Relaxed crystal structures

Ag2V4O11 (C2/m), relaxed in r2SCAN+rVV10:
{"group": "C2/m", "cell": {"a": 15.09, "b": 3.551, "c": 9.337, "beta": 127.41}, "sites": [["Ag", "4i", 0.1117, 0, 0.7151], ["V", "4i", 0.1481, 0, 0.1486], ["V", "4i", 0.3664, 0, 0.5813], ["O", "2a", 0, 0, 0], ["O", "4i", 0.1659, 0, 0.4089], ["O", "4i", 0.1792, 0, 0.0129], ["O", "4i", 0.3209, 0, 0.3598], ["O", "4i", 0.3445, 0, 0.7831], ["O", "4i", 0.4983, 0, 0.3035]]}

SnV4O12 (C2), relaxed in r2SCAN+rVV10:
{"group": "C2", "cell": {"a": 10.172, "b": 8.796, "c": 5.831, "beta": 110.15}, "sites": [["Sn", "2a", 0, -0.0105, 0], ["V", "4c", 0.1958, 0.3271, 0.9761], ["V", "4c", 0.2078, 0.5103, 0.4923], ["O", "4c", 0.1165, 0.0021, 0.3583], ["O", "4c", 0.1294, 0.8252, 0.9455], ["O", "4c", 0.1336, 0.4281, 0.7029], ["O", "4c", 0.133, 0.1483, 0.9372], ["O", "4c", 0.1468, 0.4194, 0.196], ["O", "4c", 0.165, 0.6844, 0.4575]]}

SnV4O12 (P-1), relaxed in r2SCAN+rVV10:
{"group": "P-1", "cell": {"a": 4.961, "b": 7.01, "c": 6.673, "alpha": 91.91, "beta": 110.83, "gamma": 110.66}, "sites": [["Sn", "1a", 0, 0, 0], ["V", "2i", 0.6542, 0.4095, 0.3649], ["V", "2i", 0.6131, 0.9033, 0.3499], ["O", "2i", 0.3444, 0.2848, 0.1239], ["O", "2i", 0.3195, 0.8592, 0.1111], ["O", "2i", 0.9598, 0.4772, 0.3034], ["O", "2i", 0.9432, 0.9902, 0.2901], ["O", "2i", 0.3991, 0.3495, 0.5855], ["O", "2i", 0.3621, 0.845, 0.5401]]}

Ag3VO4 (C2/c), relaxed in r2SCAN+rVV10:
{"group": "C2/c", "cell": {"a": 9.834, "b": 4.973, "c": 10.18, "beta": 115.15}, "sites": [["Ag", "4a", 0, 0, 0], ["Ag", "8f", 0.2373, 0.451, 0.0934], ["V", "4e", 0, 0.5369, 0.25], ["O", "8f", 0.0936, 0.3329, 0.3974], ["O", "8f", 0.1233, 0.2632, 0.7121]]}
